Relaxed surfaces of Sr2ZnO3 (C2/c)

Miller indices refer to the conventional cell with roughly a = 5.7 Å, b = 11.0 Å, c = 12.0 Å, beta = 93.8°. A slab's termination, or an adsorbate's site, needn't be the most stable one. Unless it was free, the lattice is the bulk crystal's, which may come from another functional.

A (10-1) slab (48 O, 32 Sr and 16 Zn atoms), relaxed in r2SCAN:
96
Lattice="10.8888 0 0 0 12.801 0 0 0 24.5673" pbc="T T F"
Zn 5.357 4.108 7.985
Zn 0.088 10.508 7.985
Sr 8.599 4.176 8.055
Sr 7.734 10.576 8.055
O 10.65 2.757 8.222
O 3.564 4.496 8.185
O 5.683 9.158 8.222
O 1.88 10.896 8.185
O 6.586 2.697 8.337
Sr 1.206 4.993 8.282
O 9.747 9.097 8.337
Sr 4.239 11.393 8.282
O 6.515 5.61 8.424
O 9.818 12.011 8.424
Sr 1.124 0.556 8.539
Sr 4.32 6.957 8.539
O 9.819 6.022 8.818
O 6.514 12.422 8.818
O 3.516 0.864 8.964
Zn 5.418 1.249 9.023
O 1.928 7.264 8.964
Zn 0.027 7.65 9.023
Sr 8.514 1.065 9.245
Sr 7.819 7.466 9.245
Zn 10.793 3.022 10.162
Zn 5.54 9.422 10.162
Sr 3.242 3.109 10.326
Sr 2.203 9.509 10.326
O 8.916 3.299 10.637
O 7.417 9.7 10.637
O 1.105 4.489 10.748
O 4.34 10.89 10.748
O 1.078 1.589 10.838
Sr 6.581 4.024 10.785
O 4.366 7.989 10.838
Sr 9.752 10.425 10.785
O 5.539 1.636 10.978
O 10.795 8.037 10.978
O 4.366 5.045 11.33
O 1.078 11.445 11.33
Sr 9.805 5.653 11.424
Sr 6.528 12.053 11.424
O 8.884 -0.001 11.49
O 7.449 6.4 11.49
Sr 3.115 0.074 11.569
Sr 2.329 6.475 11.569
Zn 10.828 0.223 11.687
Zn 5.505 6.624 11.687
Zn 5.384 2.012 12.881
Zn 0.061 8.413 12.881
Sr 8.56 2.161 12.998
Sr 7.773 8.561 12.998
O 3.44 2.236 13.077
Sr 1.084 2.983 13.143
O 2.005 8.637 13.077
Sr 4.361 9.384 13.143
O 6.523 3.591 13.238
O 9.811 9.991 13.238
O 0.094 0.599 13.589
O 5.35 7 13.589
O 6.522 0.647 13.729
O 9.811 7.047 13.729
O 9.784 4.146 13.819
Sr 4.308 4.612 13.782
O 6.549 10.547 13.819
Sr 1.137 11.012 13.782
O 1.973 5.337 13.931
O 3.472 11.737 13.931
Sr 7.647 5.527 14.241
Sr 8.686 11.928 14.241
Zn 0.096 5.614 14.406
Zn 5.349 12.014 14.406
Sr 3.07 1.17 15.322
Sr 2.375 7.571 15.322
Zn 10.862 0.986 15.544
Zn 5.471 7.386 15.544
O 8.96 1.371 15.603
O 7.373 7.772 15.603
O 1.07 2.614 15.75
O 4.374 9.015 15.75
Sr 6.569 1.679 16.029
Sr 9.764 8.08 16.029
O 4.374 3.026 16.143
O 1.071 9.426 16.143
O 4.303 5.939 16.23
O 1.141 12.34 16.23
Sr 9.683 3.643 16.286
O 0.238 5.878 16.345
Sr 6.65 10.043 16.286
O 5.206 12.279 16.345
O 7.325 4.14 16.382
O 9.008 10.541 16.382
Sr 2.29 4.46 16.512
Sr 3.155 10.861 16.512
Zn 5.532 4.528 16.583
Zn 10.801 10.929 16.583

A (010) slab (24 O, 16 Sr and 8 Zn atoms), relaxed in r2SCAN:
48
Lattice="5.5931 0 0 0.8266 11.8804 0 0 0 26.5677" pbc="T T F"
O 1.002 8.372 7.466
Zn 4.874 7.95 8.008
Zn 2.034 9.788 8.036
O 4.523 6.322 8.902
Sr 1.957 6.508 8.9
O 3.665 9.148 8.881
O 1.881 11.453 8.876
Sr 4.982 11.336 9.011
O 1.892 4.279 9.828
O 3.957 1.655 9.871
Sr 1.482 1.837 10.041
Sr 4.463 4.126 10.017
Sr 4.654 7.772 11.011
Sr 2.197 10.121 11.05
O 1.557 7.481 11.189
O 5.321 10.426 11.272
Sr 1.766 5.018 12.111
O 4.425 5.598 12.115
O 1.592 0.38 12.168
Sr 4.192 0.968 12.172
O 5.795 2.971 12.238
O 3.41 8.935 13.032
Zn 1.81 7.842 13.134
Zn 5.012 10.022 13.179
Zn 4.598 4.082 13.335
Zn 1.397 1.901 13.381
O 2.997 2.995 13.483
O 2.005 6.32 14.346
Sr 4.606 6.908 14.343
O 6.208 8.911 14.276
Sr 2.179 10.958 14.403
O 4.838 11.538 14.4
O 4.908 4.486 15.243
O 1.143 1.541 15.326
Sr 4.241 1.831 15.503
Sr 1.784 4.18 15.464
Sr 1.895 7.777 16.473
Sr 4.876 10.066 16.498
O 4.371 7.595 16.643
O 2.305 10.219 16.687
Sr 4.569 5.395 17.504
O 4.11 0.382 17.613
Sr 1.544 0.568 17.614
O 3.252 3.208 17.634
O 1.468 5.513 17.639
Zn 4.461 2.01 18.506
Zn 1.621 3.847 18.479
O 0.588 2.432 19.048

A (100) slab (48 O, 32 Sr and 16 Zn atoms), relaxed in r2SCAN:
96
Lattice="10.8888 0 0 0 11.9092 0 0 0 26.5592" pbc="T T F"
O 4.232 9.026 7.822
O 10.584 2.582 7.961
Zn 5.499 8.027 8.751
Sr 2.445 7.868 8.919
Sr 1.112 1.098 8.979
O 3.417 1.758 9.032
Zn 10.841 4.113 8.988
O 7.395 7.646 8.961
Sr 8.618 1.974 9.097
O 1.005 5.775 9.091
Sr 4.226 10.961 9.058
O 6.504 0.426 9.22
Zn 5.246 1.796 9.207
Sr 9.657 6.812 9.241
Sr 3.057 4.314 9.326
Sr 6.594 5.358 9.342
O 4.368 6.362 9.359
Sr 7.691 10.211 9.388
O 9.753 11.712 9.38
Zn 0.041 10.256 9.456
O 1.874 10.381 9.482
O 8.915 4.553 9.608
O 5.756 3.256 10.31
O 9.803 9.005 10.336
O 1.152 3.224 10.531
O 5.485 9.145 10.504
O 1.99 7.8 11.533
O 8.94 1.877 11.642
Zn 10.849 2.251 11.719
Zn 0.091 8.148 11.718
Sr 3.102 2.058 11.795
O 6.538 5.918 11.823
Sr 4.332 7.16 11.773
Sr 6.625 1.159 11.897
Sr 1.11 5.358 11.923
Sr 7.703 8.052 11.852
O 4.367 11.903 11.889
O 1.096 0.639 12.028
Zn 5.414 4.299 11.978
Sr 8.608 4.43 12.042
O 9.787 6.608 11.995
Zn 5.496 10.309 12.017
Sr 2.288 10.394 12.013
Sr 9.769 11.392 12.02
O 3.508 4.622 12.132
O 7.441 10.635 12.181
O 6.55 3.339 13.247
O 0.024 9.348 13.216
O 10.865 3.338 13.343
O 4.339 9.346 13.313
O 3.448 2.051 14.378
O 7.38 8.064 14.427
O 9.793 0.138 14.531
Sr 1.119 1.293 14.54
Sr 8.601 2.292 14.546
Zn 5.393 2.377 14.543
Sr 2.281 8.256 14.517
O 1.102 6.077 14.565
Sr 9.779 7.328 14.636
Zn 5.475 8.386 14.581
O 6.522 0.783 14.67
Sr 3.186 4.634 14.707
O 4.351 6.767 14.736
Sr 4.264 11.526 14.662
Zn 10.798 4.537 14.841
Sr 6.557 5.525 14.786
Zn 0.04 10.434 14.84
Sr 7.787 10.627 14.765
O 1.948 10.808 14.917
O 8.899 4.885 15.026
O 9.737 9.461 16.028
O 5.404 3.541 16.055
O 1.086 3.68 16.223
O 5.133 9.429 16.249
O 1.974 8.132 16.951
O 9.015 2.305 17.077
Zn 10.848 2.43 17.103
O 1.136 0.974 17.179
Sr 3.197 2.475 17.171
O 6.521 6.324 17.2
Sr 4.295 7.328 17.217
Sr 7.832 8.371 17.233
O 4.384 0.351 17.339
Sr 1.232 5.874 17.318
Zn 5.642 10.889 17.352
Sr 6.662 1.725 17.501
O 9.884 6.911 17.468
Sr 2.271 10.711 17.462
O 7.471 10.927 17.527
Sr 8.443 4.818 17.64
O 3.494 5.04 17.599
Zn 0.048 8.573 17.572
Sr 9.777 11.587 17.58
Zn 5.39 4.659 17.808
O 0.305 10.103 18.598
O 6.657 3.66 18.737

A (11-1) slab (36 O, 24 Sr and 12 Zn atoms), relaxed in r2SCAN:
72
Lattice="6.1206 0 0 -2.1779 12.6143 0 0 0 28.6008" pbc="T T F"
Sr -0.498 11.539 7.732
O 1.697 10.482 7.845
Zn 3.079 9.231 7.926
Sr 1.352 5.416 8.218
O 2.265 7.554 8.161
O 3.126 0.763 8.301
O 3.732 4.619 8.527
Sr 4.914 2.36 8.647
O -1.38 9.435 8.848
Zn 2.22 12.035 8.91
O 0.066 0.048 9.232
Sr 4.154 6.857 9.478
O 1.043 3.429 9.696
Sr 0.858 8.937 9.865
Zn 2.897 3.946 10.174
O 0.304 6.468 10.24
Sr 1.901 1.126 10.39
O 1.546 11.475 10.724
O 3.999 2.501 10.906
Sr 3.877 10.413 11.086
Sr -0.36 4.269 11.525
O 3.397 5.393 11.454
Zn 1.793 6.585 11.498
O 2.784 8.27 11.494
Sr 4.93 0.734 12.316
O -0.35 9.322 12.432
Zn 0.633 11.021 12.369
O -0.982 12.21 12.475
O 0.58 2.504 12.919
Sr 4.638 7.187 12.911
O 0.937 6.139 13.172
Sr 2.62 3.956 13.426
O 2.176 11.077 13.622
Zn 1.717 1.09 13.66
Sr 1.548 8.6 13.963
O 3.533 1.667 14.129
O 4.607 5.022 14.472
Sr -1.706 10.704 14.638
Zn 0.302 5.599 14.941
O 3.786 8.226 14.979
Sr 5.52 2.733 15.175
O 1.082 0.55 15.428
O 1.439 4.185 15.682
Sr 1.324 12.116 15.69
O 0.823 7.093 16.126
Zn -0.792 8.282 16.232
O 0.191 9.981 16.169
Sr 3.21 5.955 16.285
Zn 0.226 0.104 17.103
O 4.743 1.296 17.147
Sr 2.379 2.42 17.076
O 3.178 11.033 17.107
Sr 2.085 8.891 17.515
O 4.141 4.188 17.695
O 4.416 7.829 17.877
Sr 0.118 5.563 18.211
O 1.716 0.221 18.361
Zn 5.242 2.743 18.427
Sr -1.017 10.366 18.736
O 0.976 3.259 18.904
Sr 1.808 12.447 19.123
O 1.953 6.641 19.368
Zn 3.742 7.268 19.691
O 1.221 9.868 19.752
Sr 3.226 4.328 19.954
O 4.408 2.07 20.074
O 5.014 5.926 20.299
Sr 0.667 1.273 20.382
O 3.697 11.749 20.44
Zn 2.883 10.072 20.675
O 4.265 8.821 20.756
Sr 0.339 7.764 20.869
